Relaxed structures: Fm-3m Ar(110) on I-42d CuGaS2(110)

2 cells of Ar(110) on 1 of CuGaS2(110), with [1-12] along [1-11]; the film is strained by +2.5% and +1.1% in the plane and −1.0% along its normal. The learned potential PET-MAD placed the film on the substrate, for up to three pairs of terminations. DFT then relaxed up to 6 Å on each side of the interface, with the rest of the substrate held and the rest of the film rigid, and the same atoms of each slab alone.

The interface (Ar20Cu12Ga12S24), relaxed in r2SCAN+rVV10:
68
Lattice="6.4373 0 0 -2.0646 6.0972 0 0 0 53.76" pbc="T T F"
S 3.248 2.337 6.75
S -1.048 5.406 7.074
Ga 2.928 0.373 7.595
Cu 5.068 3.237 7.603
Cu 2.353 2.87 8.771
S 2.195 5.25 8.95
Ga 4.312 6.092 8.947
S 0.088 2.283 8.982
S 3.263 2.287 10.816
Ga -1.013 3.061 10.826
S -1.018 5.346 10.833
Cu 1.143 6.093 10.811
Cu 0 0 12.702
S 0.029 2.285 12.704
Ga 2.186 3.049 12.702
S 2.218 5.337 12.7
Ga 3.219 0 14.578
S 3.25 2.288 14.58
Cu -1.032 3.049 14.578
S -1.003 5.334 14.576
Ga 0 0 16.454
S 0.031 2.288 16.452
Cu 2.186 3.049 16.454
S 2.216 5.334 16.455
Cu 3.219 0 18.329
S 3.248 2.285 18.328
Ga -1.032 3.049 18.329
S -1.001 5.337 18.331
Cu 0 0 20.205
S 0.029 2.285 20.207
Ga 2.186 3.049 20.205
S 2.218 5.337 20.203
Ga 3.219 0 22.081
S 3.25 2.288 22.083
Cu -1.032 3.049 22.081
S -1.003 5.334 22.079
Ga 0.014 0.008 23.954
S 0.014 2.295 23.959
Cu 2.18 3.039 23.974
S 2.226 5.339 23.977
S 3.236 2.201 25.836
S -0.95 5.326 25.808
Ga 5.361 3.035 25.854
Cu 1.289 5.943 26.035
Cu 6.123 0.166 27.232
Ga 1.92 3.4 27.223
S -0.004 2.342 27.734
S 2.214 5.386 28.036
Ar 3.405 2.223 30.093
Ar -0.898 5.343 30.147
Ar 0.265 2.349 31.924
Ar 2.438 5.375 31.985
Ar 3.626 2.484 33.853
Ar -0.646 5.548 33.866
Ar 0.437 2.537 35.682
Ar 2.624 5.586 35.682
Ar 3.656 2.537 37.493
Ar -0.595 5.586 37.493
Ar 0.437 2.537 39.305
Ar 2.624 5.586 39.305
Ar 3.656 2.537 41.116
Ar -0.595 5.586 41.116
Ar 0.429 2.532 43.079
Ar 2.616 5.581 43.079
Ar 3.645 2.538 44.988
Ar -0.606 5.586 44.988
Ar 0.436 2.554 46.844
Ar 2.622 5.603 46.844

The strained slab of Fm-3m Ar(110) alone (Ar20), relaxed in r2SCAN+rVV10:
20
Lattice="6.4373 0 0 -2.0646 6.0972 0 0 0 30.24" pbc="T T F"
Ar -0.603 5.575 6.66
Ar 3.684 2.538 6.772
Ar 0.451 2.554 8.548
Ar 2.611 5.636 8.618
Ar -0.673 5.782 10.385
Ar 3.658 2.621 10.469
Ar 0.514 2.603 12.418
Ar 2.701 5.651 12.418
Ar 3.733 2.603 14.229
Ar -0.518 5.651 14.229
Ar 0.514 2.603 16.041
Ar 2.701 5.651 16.041
Ar 3.733 2.603 17.852
Ar -0.518 5.651 17.852
Ar 0.506 2.598 19.815
Ar 2.693 5.646 19.815
Ar 3.721 2.603 21.724
Ar -0.53 5.652 21.724
Ar 0.513 2.62 23.58
Ar 2.699 5.669 23.58
